Relaxed crystal structures

Tl2BaSe2 (R-3m), relaxed in r2SCAN+rVV10:
{"group": "R-3m", "cell": {"a": 4.559, "c": 27.762}, "sites": [["Tl", "6c", 0, 0, 0.2069], ["Ba", "3a", 0, 0, 0], ["Se", "6c", 0, 0, 0.4024]]}

Tl2MgSe2 (R-3m), relaxed in r2SCAN+rVV10:
{"group": "R-3m", "cell": {"a": 4.018, "c": 29.42}, "sites": [["Tl", "6c", 0, 0, 0.2182], ["Mg", "3a", 0, 0, 0], ["Se", "6c", 0, 0, 0.3842]]}
